Relaxed structures from a DFT study of NH3 adsorbed on TiN(111), with a full layer of O in the places of the next N

They can include metastable forms and reference structures, such as a clean host or a free molecule. Learned potentials proposed many of the starting structures, and made any amorphous part.

A slab (H3N37O24Ti48), relaxed in r2SCAN+rVV10 with the first 48 atoms held:
112
Lattice="10.3475 0 0 -5.1737 8.9612 0 0 0 26" pbc="T T F"
O 1.725 0 5
O 6.898 0 5
O -0.862 1.494 5
O 4.311 1.494 5
O 1.725 2.987 5
O 6.898 2.987 5
O -0.862 4.481 5
O 4.311 4.481 5
O -3.449 5.974 5
O 1.725 5.974 5
O -0.862 7.468 5
O 4.311 7.468 5
Ti 3.449 0 5.95
Ti 8.623 0 5.95
Ti 0.862 1.494 5.95
Ti 6.036 1.494 5.95
Ti -1.725 2.987 5.95
Ti 3.449 2.987 5.95
Ti 0.862 4.481 5.95
Ti 6.036 4.481 5.95
Ti -1.725 5.974 5.95
Ti 3.449 5.974 5.95
Ti -4.311 7.468 5.95
Ti 0.862 7.468 5.95
N 0 0 7.17
N 5.174 0 7.17
N 2.587 1.494 7.17
N 7.761 1.494 7.17
N 0 2.987 7.17
N 5.174 2.987 7.17
N -2.587 4.481 7.17
N 2.587 4.481 7.17
N 0 5.974 7.17
N 5.174 5.974 7.17
N -2.587 7.468 7.17
N 2.587 7.468 7.17
Ti 1.725 0 8.389
Ti 6.898 0 8.389
Ti -0.862 1.494 8.389
Ti 4.311 1.494 8.389
Ti 1.725 2.987 8.389
Ti 6.898 2.987 8.389
Ti -0.862 4.481 8.389
Ti 4.311 4.481 8.389
Ti -3.449 5.974 8.389
Ti 1.725 5.974 8.389
Ti -0.862 7.468 8.389
Ti 4.311 7.468 8.389
N 8.624 0.002 9.609
N 0.865 1.49 9.594
N 6.04 1.5 9.593
N -1.724 2.994 9.615
N 3.45 2.989 9.609
N 0.861 4.484 9.615
N 6.042 4.484 9.615
N -1.723 5.976 9.607
N 3.444 5.975 9.594
N -4.307 7.468 9.615
N 0.858 7.467 9.616
N -1.723 8.957 9.616
Ti 0.013 0.014 10.825
Ti 5.19 0.028 10.802
Ti 2.571 1.492 10.819
Ti 7.745 1.503 10.82
Ti 0.016 2.965 10.802
Ti 5.19 2.978 10.82
Ti 2.592 4.499 10.825
Ti 5.147 5.977 10.802
Ti 2.594 7.453 10.819
Ti -2.565 4.518 10.859
Ti -0.036 5.978 10.852
Ti -2.566 7.438 10.852
N 1.72 0.014 12.046
N 6.897 0.015 12.048
N -0.85 1.491 12.05
N 4.326 1.5 12.048
N 6.893 2.978 12.048
N 4.303 4.49 12.05
N 1.739 5.977 12.046
N 1.724 2.976 12.051
N -0.868 4.496 12.081
N -3.433 5.977 12.081
N -0.869 7.457 12.081
N 4.302 7.462 12.051
Ti 3.467 0.023 13.218
Ti -1.707 2.977 13.216
Ti 0.874 4.467 13.218
Ti 6.018 4.49 13.216
Ti 0.873 7.495 13.219
Ti 6.018 7.471 13.218
Ti 8.633 0.008 13.286
Ti 3.45 3 13.286
Ti 0.87 1.507 13.361
Ti 6.042 1.504 13.367
Ti 3.457 5.988 13.361
Ti -1.722 5.979 13.948
O -0.002 0.015 14.227
O 5.176 0.005 14.231
O 2.581 1.502 14.227
O 7.751 1.483 14.229
O 0 2.986 14.234
O 5.169 2.973 14.229
O 2.601 4.486 14.227
O 5.173 5.974 14.234
O 2.597 7.467 14.227
O 7.72 4.41 14.28
O 0.086 5.977 14.28
O -2.627 7.543 14.28
N -1.724 5.976 16.162
H -1.243 5.153 16.51
H -2.677 5.969 16.51
H -1.253 6.803 16.512

A slab (H3N37O24Ti48), relaxed in r2SCAN+rVV10 with the first 48 atoms held:
112
Lattice="10.3475 0 0 -5.1737 8.9612 0 0 0 26" pbc="T T F"
O 1.725 0 5
O 6.898 0 5
O -0.862 1.494 5
O 4.311 1.494 5
O 1.725 2.987 5
O 6.898 2.987 5
O -0.862 4.481 5
O 4.311 4.481 5
O -3.449 5.974 5
O 1.725 5.974 5
O -0.862 7.468 5
O 4.311 7.468 5
Ti 3.449 0 5.95
Ti 8.623 0 5.95
Ti 0.862 1.494 5.95
Ti 6.036 1.494 5.95
Ti -1.725 2.987 5.95
Ti 3.449 2.987 5.95
Ti 0.862 4.481 5.95
Ti 6.036 4.481 5.95
Ti -1.725 5.974 5.95
Ti 3.449 5.974 5.95
Ti -4.311 7.468 5.95
Ti 0.862 7.468 5.95
N 0 0 7.17
N 5.174 0 7.17
N 2.587 1.494 7.17
N 7.761 1.494 7.17
N 0 2.987 7.17
N 5.174 2.987 7.17
N -2.587 4.481 7.17
N 2.587 4.481 7.17
N 0 5.974 7.17
N 5.174 5.974 7.17
N -2.587 7.468 7.17
N 2.587 7.468 7.17
Ti 1.725 0 8.389
Ti 6.898 0 8.389
Ti -0.862 1.494 8.389
Ti 4.311 1.494 8.389
Ti 1.725 2.987 8.389
Ti 6.898 2.987 8.389
Ti -0.862 4.481 8.389
Ti 4.311 4.481 8.389
Ti -3.449 5.974 8.389
Ti 1.725 5.974 8.389
Ti -0.862 7.468 8.389
Ti 4.311 7.468 8.389
N 8.627 0 9.615
N 0.863 1.49 9.616
N 6.037 1.496 9.609
N -1.722 2.983 9.594
N 3.453 2.993 9.593
N 0.863 4.482 9.609
N 6.036 4.487 9.615
N -1.726 5.978 9.615
N 3.455 5.978 9.615
N -4.31 7.469 9.607
N 0.857 7.468 9.594
N -1.729 8.96 9.616
Ti 2.603 1.522 10.802
Ti 7.774 1.508 10.825
Ti -0.017 2.985 10.819
Ti 5.158 2.997 10.819
Ti -2.571 4.458 10.802
Ti 2.603 4.472 10.819
Ti 0.006 5.993 10.825
Ti 2.56 7.471 10.802
Ti 0.006 8.946 10.818
Ti 5.195 6.011 10.859
Ti -2.623 7.471 10.852
Ti -5.153 8.931 10.852
N -0.868 1.507 12.046
N 4.31 1.508 12.048
N 1.739 2.993 12.048
N 6.911 2.984 12.05
N 4.306 4.471 12.048
N 1.716 5.984 12.049
N -0.848 7.47 12.046
N -0.863 4.469 12.051
N -3.455 5.99 12.081
N 4.328 7.47 12.081
N -3.456 8.95 12.081
N 1.715 8.955 12.05
Ti 3.459 0.027 13.218
Ti 8.606 0.003 13.217
Ti 0.881 1.516 13.218
Ti 6.053 4.47 13.216
Ti -1.713 5.96 13.218
Ti 3.431 5.984 13.216
Ti 6.047 1.501 13.286
Ti 0.863 4.493 13.286
Ti -1.717 2.999 13.362
Ti 3.455 2.997 13.367
Ti 0.869 7.481 13.36
Ti -4.309 7.472 13.949
O 5.184 -0.001 14.227
O 2.59 1.498 14.231
O 7.758 1.508 14.228
O -0.006 2.995 14.228
O 5.163 2.975 14.229
O 2.582 4.466 14.229
O 7.761 4.479 14.234
O 0.014 5.979 14.227
O 2.585 7.467 14.233
O -0.04 0.075 14.281
O 5.133 5.904 14.281
O -2.501 7.47 14.281
N -4.31 7.469 16.16
H 6.495 6.634 16.508
H 5.085 7.49 16.509
H -3.816 8.283 16.51

A slab (H3N37O24Ti48), relaxed in r2SCAN+rVV10 with the first 48 atoms held:
112
Lattice="10.3475 0 0 -5.1737 8.9612 0 0 0 26" pbc="T T F"
O 1.725 0 5
O 6.898 0 5
O -0.862 1.494 5
O 4.311 1.494 5
O 1.725 2.987 5
O 6.898 2.987 5
O -0.862 4.481 5
O 4.311 4.481 5
O -3.449 5.974 5
O 1.725 5.974 5
O -0.862 7.468 5
O 4.311 7.468 5
Ti 3.449 0 5.95
Ti 8.623 0 5.95
Ti 0.862 1.494 5.95
Ti 6.036 1.494 5.95
Ti -1.725 2.987 5.95
Ti 3.449 2.987 5.95
Ti 0.862 4.481 5.95
Ti 6.036 4.481 5.95
Ti -1.725 5.974 5.95
Ti 3.449 5.974 5.95
Ti -4.311 7.468 5.95
Ti 0.862 7.468 5.95
N 0 0 7.17
N 5.174 0 7.17
N 2.587 1.494 7.17
N 7.761 1.494 7.17
N 0 2.987 7.17
N 5.174 2.987 7.17
N -2.587 4.481 7.17
N 2.587 4.481 7.17
N 0 5.974 7.17
N 5.174 5.974 7.17
N -2.587 7.468 7.17
N 2.587 7.468 7.17
Ti 1.725 0 8.389
Ti 6.898 0 8.389
Ti -0.862 1.494 8.389
Ti 4.311 1.494 8.389
Ti 1.725 2.987 8.389
Ti 6.898 2.987 8.389
Ti -0.862 4.481 8.389
Ti 4.311 4.481 8.389
Ti -3.449 5.974 8.389
Ti 1.725 5.974 8.389
Ti -0.862 7.468 8.389
Ti 4.311 7.468 8.389
N 3.445 -0.001 9.616
N 8.627 0 9.615
N 0.864 1.49 9.616
N 6.037 1.496 9.609
N -1.722 2.983 9.594
N 3.453 2.994 9.593
N 0.864 4.482 9.609
N 6.036 4.487 9.615
N -1.726 5.978 9.615
N 3.455 5.978 9.615
N -4.311 7.47 9.607
N 0.857 7.468 9.594
Ti 2.603 1.522 10.802
Ti 7.774 1.508 10.825
Ti -0.016 2.985 10.819
Ti 5.158 2.997 10.819
Ti -2.571 4.459 10.802
Ti 2.603 4.472 10.82
Ti 0.005 5.993 10.825
Ti 2.56 7.471 10.802
Ti 0.006 8.946 10.819
Ti 5.195 6.012 10.859
Ti -2.623 7.471 10.852
Ti -5.153 8.932 10.852
N -0.867 1.507 12.046
N 4.31 1.509 12.048
N 1.739 2.993 12.048
N 6.911 2.985 12.049
N 4.306 4.472 12.048
N 1.716 5.984 12.05
N -0.848 7.47 12.046
N -0.863 4.47 12.051
N -3.455 5.99 12.081
N 4.328 7.471 12.081
N -3.456 8.95 12.081
N 1.715 8.955 12.051
Ti 3.46 0.027 13.218
Ti 8.605 0.004 13.218
Ti 0.881 1.517 13.219
Ti 6.053 4.47 13.216
Ti -1.713 5.96 13.218
Ti 3.431 5.984 13.216
Ti 6.046 1.502 13.286
Ti 0.864 4.494 13.286
Ti -1.717 3 13.36
Ti 3.455 2.997 13.367
Ti 0.87 7.481 13.361
Ti -4.309 7.472 13.951
O 5.184 0 14.227
O 2.59 1.499 14.232
O 7.758 1.508 14.228
O -0.006 2.996 14.227
O 5.164 2.976 14.229
O -2.587 4.48 14.234
O 2.582 4.467 14.229
O 0.014 5.98 14.227
O 2.586 7.468 14.234
O -0.04 0.075 14.282
O 5.133 5.904 14.281
O -2.501 7.47 14.281
N -4.31 7.464 16.164
H 6.503 6.631 16.508
H 5.085 7.475 16.513
H -3.823 8.281 16.518

A slab (H3N37O24Ti48), relaxed in rev-vdW-DF2 with the first 48 atoms held:
112
Lattice="10.362 0 0 -5.181 8.9737 0 0 0 26.0364" pbc="T T F"
O 1.727 0 5.007
O 6.908 0 5.007
O -0.863 1.496 5.007
O 4.317 1.496 5.007
O 1.727 2.991 5.007
O 6.908 2.991 5.007
O -0.863 4.487 5.007
O 4.317 4.487 5.007
O -3.454 5.982 5.007
O 1.727 5.982 5.007
O -0.863 7.479 5.007
O 4.317 7.479 5.007
Ti 3.454 0 5.958
Ti 8.635 0 5.958
Ti 0.863 1.496 5.958
Ti 6.045 1.496 5.958
Ti -1.727 2.991 5.958
Ti 3.454 2.991 5.958
Ti 0.863 4.487 5.958
Ti 6.045 4.487 5.958
Ti -1.727 5.982 5.958
Ti 3.454 5.982 5.958
Ti -4.317 7.479 5.958
Ti 0.863 7.479 5.958
N 0 0 7.18
N 5.181 0 7.18
N 2.591 1.496 7.18
N 7.772 1.496 7.18
N 0 2.991 7.18
N 5.181 2.991 7.18
N -2.591 4.487 7.18
N 2.591 4.487 7.18
N 0 5.982 7.18
N 5.181 5.982 7.18
N -2.591 7.479 7.18
N 2.591 7.479 7.18
Ti 1.727 0 8.401
Ti 6.908 0 8.401
Ti -0.863 1.496 8.401
Ti 4.317 1.496 8.401
Ti 1.727 2.991 8.401
Ti 6.908 2.991 8.401
Ti -0.863 4.487 8.401
Ti 4.317 4.487 8.401
Ti -3.454 5.982 8.401
Ti 1.727 5.982 8.401
Ti -0.863 7.479 8.401
Ti 4.317 7.479 8.401
N 8.636 0.002 9.621
N 0.866 1.492 9.608
N 6.048 1.502 9.607
N -1.726 2.998 9.627
N 3.455 2.993 9.622
N 0.862 4.491 9.627
N 6.05 4.491 9.627
N -1.726 5.984 9.621
N 3.45 5.984 9.608
N -4.313 7.479 9.627
N 0.86 7.477 9.628
N -1.726 8.97 9.628
Ti 0.012 0.013 10.839
Ti 5.196 0.026 10.818
Ti 2.577 1.495 10.834
Ti 7.759 1.505 10.835
Ti 0.015 2.973 10.818
Ti 5.195 2.985 10.835
Ti 2.596 4.504 10.839
Ti 5.157 5.986 10.818
Ti 2.597 7.466 10.834
Ti -2.571 4.521 10.871
Ti -0.032 5.986 10.864
Ti -2.571 7.452 10.865
N 1.722 0.013 12.06
N 6.907 0.015 12.062
N -0.851 1.493 12.064
N 4.331 1.502 12.062
N 1.727 2.981 12.065
N 6.903 2.982 12.062
N -0.872 4.506 12.098
N 4.309 4.496 12.064
N -3.433 5.985 12.098
N 1.741 5.985 12.06
N -0.872 7.463 12.098
N 4.308 7.473 12.065
Ti 3.473 0.024 13.236
Ti -1.709 2.98 13.234
Ti 0.875 4.471 13.236
Ti 6.026 4.497 13.234
Ti 0.874 7.507 13.236
Ti 6.025 7.481 13.236
Ti 8.644 0.007 13.305
Ti 3.455 3.003 13.305
Ti 0.871 1.507 13.372
Ti 6.05 1.506 13.378
Ti 3.46 5.995 13.373
Ti -1.725 5.987 13.966
O -0.002 0.014 14.254
O 5.183 0.004 14.257
O 2.585 1.504 14.253
O 7.763 1.486 14.255
O 0 2.992 14.259
O 5.176 2.979 14.255
O 7.729 4.414 14.306
O 2.603 4.492 14.254
O 0.089 5.985 14.306
O 5.181 5.983 14.259
O 2.6 7.478 14.253
O -2.633 7.556 14.306
N -1.726 5.985 16.192
H -1.246 5.151 16.544
H -2.687 5.986 16.544
H -1.244 6.816 16.546

A slab (H3N37O24Ti48), relaxed in vdW-DF2 with the first 48 atoms held:
112
Lattice="10.6041 0 0 -5.3021 9.1834 0 0 0 26.6448" pbc="T T F"
O 1.768 0 5.124
O 7.069 0 5.124
O -0.883 1.531 5.124
O 4.418 1.531 5.124
O 1.768 3.061 5.124
O 7.069 3.061 5.124
O -0.883 4.592 5.124
O 4.418 4.592 5.124
O -3.535 6.122 5.124
O 1.768 6.122 5.124
O -0.883 7.653 5.124
O 4.418 7.653 5.124
Ti 3.534 0 6.098
Ti 8.837 0 6.098
Ti 0.883 1.531 6.098
Ti 6.186 1.531 6.098
Ti -1.768 3.061 6.098
Ti 3.534 3.061 6.098
Ti 0.883 4.592 6.098
Ti 6.186 4.592 6.098
Ti -1.768 6.122 6.098
Ti 3.534 6.122 6.098
Ti -4.418 7.653 6.098
Ti 0.883 7.653 6.098
N 0 0 7.348
N 5.302 0 7.348
N 2.651 1.531 7.348
N 7.953 1.531 7.348
N 0 3.061 7.348
N 5.302 3.061 7.348
N -2.651 4.592 7.348
N 2.651 4.592 7.348
N 0 6.122 7.348
N 5.302 6.122 7.348
N -2.651 7.653 7.348
N 2.651 7.653 7.348
Ti 1.768 0 8.597
Ti 7.069 0 8.597
Ti -0.883 1.531 8.597
Ti 4.418 1.531 8.597
Ti 1.768 3.061 8.597
Ti 7.069 3.061 8.597
Ti -0.883 4.592 8.597
Ti 4.418 4.592 8.597
Ti -3.535 6.122 8.597
Ti 1.768 6.122 8.597
Ti -0.883 7.653 8.597
Ti 4.418 7.653 8.597
N 0.891 1.521 9.826
N 6.192 1.542 9.825
N -1.767 6.123 9.838
N 3.523 6.124 9.826
N 8.838 0.001 9.857
N -1.768 3.066 9.852
N 3.535 3.063 9.857
N 0.882 4.596 9.851
N 6.189 4.594 9.852
N -4.415 7.654 9.851
N 0.881 7.65 9.853
N -1.768 9.18 9.853
Ti 0.031 0.014 11.099
Ti 5.331 0.051 11.061
Ti 2.628 1.511 11.093
Ti 7.929 1.554 11.094
Ti 0.027 3.015 11.061
Ti 5.334 3.052 11.094
Ti 2.648 4.626 11.099
Ti 5.249 6.123 11.06
Ti 2.645 7.623 11.093
Ti -2.615 4.654 11.155
Ti -0.067 6.125 11.151
Ti -2.615 7.596 11.151
N 7.065 0.015 12.348
N -0.87 1.53 12.35
N 4.434 1.534 12.348
N -0.855 4.548 12.309
N 4.411 4.604 12.35
N 7.017 6.125 12.309
N -0.856 7.701 12.31
N 1.764 0.009 12.351
N 1.763 3.049 12.353
N 7.067 3.057 12.352
N 1.777 6.124 12.351
N 4.41 7.643 12.353
Ti -1.746 3.096 13.516
Ti 0.851 4.598 13.516
Ti 6.205 4.628 13.516
Ti -4.396 7.628 13.516
Ti 0.85 7.659 13.514
Ti -1.746 9.157 13.514
Ti 8.848 0.009 13.612
Ti 3.537 3.075 13.612
Ti 0.889 1.548 13.787
Ti 6.186 1.531 13.79
Ti 3.547 6.136 13.787
O 0.001 0.023 14.569
O 5.308 0.01 14.589
O 2.638 1.542 14.571
O 7.936 1.519 14.572
O 5.301 3.041 14.572
O 0.004 3.055 14.591
O 2.67 4.604 14.569
O 5.295 6.123 14.591
O 2.667 7.647 14.571
O 7.945 4.577 14.723
O 0.023 6.125 14.722
O -2.661 7.674 14.722
Ti -1.765 6.126 15.122
N -1.752 6.151 17.33
H -1.294 5.321 17.707
H -2.699 6.183 17.706
H -1.251 6.968 17.678

A slab (H3N37O24Ti48), relaxed in RPBE with the first 48 atoms held:
112
Lattice="10.4686 0 0 -5.2343 9.066 0 0 0 26.3042" pbc="T T F"
O 1.745 0 5.058
O 6.979 0 5.058
O -0.872 1.512 5.058
O 4.361 1.512 5.058
O 1.745 3.022 5.058
O 6.979 3.022 5.058
O -0.872 4.533 5.058
O 4.361 4.533 5.058
O -3.489 6.044 5.058
O 1.745 6.044 5.058
O -0.872 7.555 5.058
O 4.361 7.555 5.058
Ti 3.489 0 6.02
Ti 8.724 0 6.02
Ti 0.872 1.512 6.02
Ti 6.107 1.512 6.02
Ti -1.745 3.022 6.02
Ti 3.489 3.022 6.02
Ti 0.872 4.533 6.02
Ti 6.107 4.533 6.02
Ti -1.745 6.044 6.02
Ti 3.489 6.044 6.02
Ti -4.361 7.555 6.02
Ti 0.872 7.555 6.02
N 0 0 7.254
N 5.234 0 7.254
N 2.617 1.512 7.254
N 7.852 1.512 7.254
N 0 3.022 7.254
N 5.234 3.022 7.254
N -2.617 4.533 7.254
N 2.617 4.533 7.254
N 0 6.044 7.254
N 5.234 6.044 7.254
N -2.617 7.555 7.254
N 2.617 7.555 7.254
Ti 1.745 0 8.487
Ti 6.979 0 8.487
Ti -0.872 1.512 8.487
Ti 4.361 1.512 8.487
Ti 1.745 3.022 8.487
Ti 6.979 3.022 8.487
Ti -0.872 4.533 8.487
Ti 4.361 4.533 8.487
Ti -3.489 6.044 8.487
Ti 1.745 6.044 8.487
Ti -0.872 7.555 8.487
Ti 4.361 7.555 8.487
N 8.725 0.002 9.73
N 0.879 1.502 9.704
N 6.113 1.522 9.704
N -1.745 3.028 9.727
N 3.49 3.024 9.73
N 0.871 4.539 9.727
N 6.112 4.535 9.727
N -1.744 6.045 9.718
N 3.478 6.045 9.704
N -4.357 7.557 9.726
N 0.869 7.552 9.728
N -1.746 9.062 9.728
Ti 5.258 0.04 10.918
Ti 0.022 2.987 10.918
Ti 5.193 6.046 10.918
Ti 0.025 0.011 10.959
Ti 2.599 1.496 10.951
Ti 7.833 1.532 10.953
Ti 5.261 3.017 10.953
Ti -2.588 4.582 11.008
Ti 2.614 4.56 10.959
Ti -0.052 6.048 11.003
Ti -2.589 7.512 11.002
Ti 2.613 7.532 10.951
N 1.742 0.01 12.197
N 6.976 0.013 12.193
N -0.86 1.511 12.195
N 4.375 1.515 12.193
N 1.743 3.013 12.198
N 6.976 3.017 12.198
N -0.851 4.503 12.167
N 4.356 4.544 12.195
N 1.755 6.047 12.197
N 6.942 6.048 12.167
N 4.355 7.549 12.198
N -0.852 7.59 12.168
Ti -1.714 3.048 13.344
Ti 0.844 4.529 13.345
Ti 6.114 4.573 13.343
Ti 6.117 7.529 13.345
Ti 0.845 7.575 13.343
Ti -1.714 9.051 13.344
Ti 8.738 0.01 13.454
Ti 3.491 3.039 13.455
Ti 0.884 1.524 13.561
Ti 6.113 1.522 13.567
Ti 3.496 6.061 13.562
O -0.005 0.022 14.404
O 5.24 0.011 14.416
O 2.607 1.526 14.404
O 7.837 1.495 14.407
O 0.003 3.017 14.419
O 5.227 3.002 14.407
O 2.639 4.54 14.404
O 5.228 6.044 14.42
O 2.635 7.554 14.405
O 7.834 4.503 14.561
O 0.043 6.047 14.563
O -2.636 7.593 14.562
Ti -1.742 6.048 14.885
N -1.744 6.049 17.095
H -1.267 5.223 17.466
H -2.698 6.05 17.466
H -1.266 6.875 17.465

A slab (N36O24Ti48), relaxed in vdW-DF2 with the first 48 atoms held:
108
Lattice="10.6041 0 0 -5.3021 9.1834 0 0 0 26.6448" pbc="T T F"
O 1.768 0 5.124
O 7.069 0 5.124
O -0.883 1.531 5.124
O 4.418 1.531 5.124
O 1.768 3.061 5.124
O 7.069 3.061 5.124
O -0.883 4.592 5.124
O 4.418 4.592 5.124
O -3.535 6.122 5.124
O 1.768 6.122 5.124
O -0.883 7.653 5.124
O 4.418 7.653 5.124
Ti 3.534 0 6.098
Ti 8.837 0 6.098
Ti 0.883 1.531 6.098
Ti 6.186 1.531 6.098
Ti -1.768 3.061 6.098
Ti 3.534 3.061 6.098
Ti 0.883 4.592 6.098
Ti 6.186 4.592 6.098
Ti -1.768 6.122 6.098
Ti 3.534 6.122 6.098
Ti -4.418 7.653 6.098
Ti 0.883 7.653 6.098
N 0 0 7.348
N 5.302 0 7.348
N 2.651 1.531 7.348
N 7.953 1.531 7.348
N 0 3.061 7.348
N 5.302 3.061 7.348
N -2.651 4.592 7.348
N 2.651 4.592 7.348
N 0 6.122 7.348
N 5.302 6.122 7.348
N -2.651 7.653 7.348
N 2.651 7.653 7.348
Ti 1.768 0 8.597
Ti 7.069 0 8.597
Ti -0.883 1.531 8.597
Ti 4.418 1.531 8.597
Ti 1.768 3.061 8.597
Ti 7.069 3.061 8.597
Ti -0.883 4.592 8.597
Ti 4.418 4.592 8.597
Ti -3.535 6.122 8.597
Ti 1.768 6.122 8.597
Ti -0.883 7.653 8.597
Ti 4.418 7.653 8.597
N 0.891 1.521 9.828
N 6.193 1.543 9.827
N -1.767 6.123 9.836
N 3.523 6.124 9.828
N 8.838 0.001 9.858
N -1.767 3.066 9.851
N 3.535 3.063 9.858
N 0.881 4.596 9.85
N 6.19 4.595 9.851
N -4.414 7.653 9.85
N 0.88 7.65 9.851
N -1.768 9.179 9.851
Ti 0.033 0.01 11.097
Ti 5.332 0.053 11.057
Ti 2.631 1.508 11.09
Ti 7.932 1.557 11.091
Ti 0.028 3.014 11.056
Ti 5.335 3.056 11.091
Ti 2.643 4.625 11.097
Ti 5.248 6.123 11.056
Ti 2.641 7.624 11.09
Ti -2.615 4.655 11.154
Ti -0.067 6.126 11.15
Ti -2.615 7.597 11.151
N 1.766 0.007 12.35
N 7.065 0.014 12.347
N -0.87 1.531 12.349
N 4.433 1.534 12.347
N -0.855 4.547 12.306
N 4.412 4.604 12.349
N 1.774 6.124 12.35
N 7.016 6.125 12.306
N -0.856 7.702 12.306
N 1.763 3.05 12.351
N 7.068 3.059 12.35
N 4.411 7.644 12.351
Ti -1.753 3.113 13.527
Ti 0.839 4.614 13.528
Ti 6.223 4.631 13.527
Ti -4.377 7.625 13.528
Ti 0.839 7.645 13.526
Ti -1.752 9.141 13.526
Ti 8.848 0.01 13.622
Ti 3.537 3.076 13.622
Ti 6.182 1.525 13.792
Ti 0.887 1.553 13.789
Ti 3.553 6.137 13.789
O -0.004 0.022 14.556
O 5.309 0.011 14.578
O 2.64 1.546 14.557
O 7.938 1.517 14.558
O 5.297 3.042 14.558
O 0.004 3.055 14.58
O 2.672 4.6 14.556
O 5.294 6.123 14.58
O 2.67 7.651 14.557
O 7.938 4.566 14.729
O 0.037 6.125 14.731
O -2.667 7.686 14.731
Ti -1.765 6.126 15.147
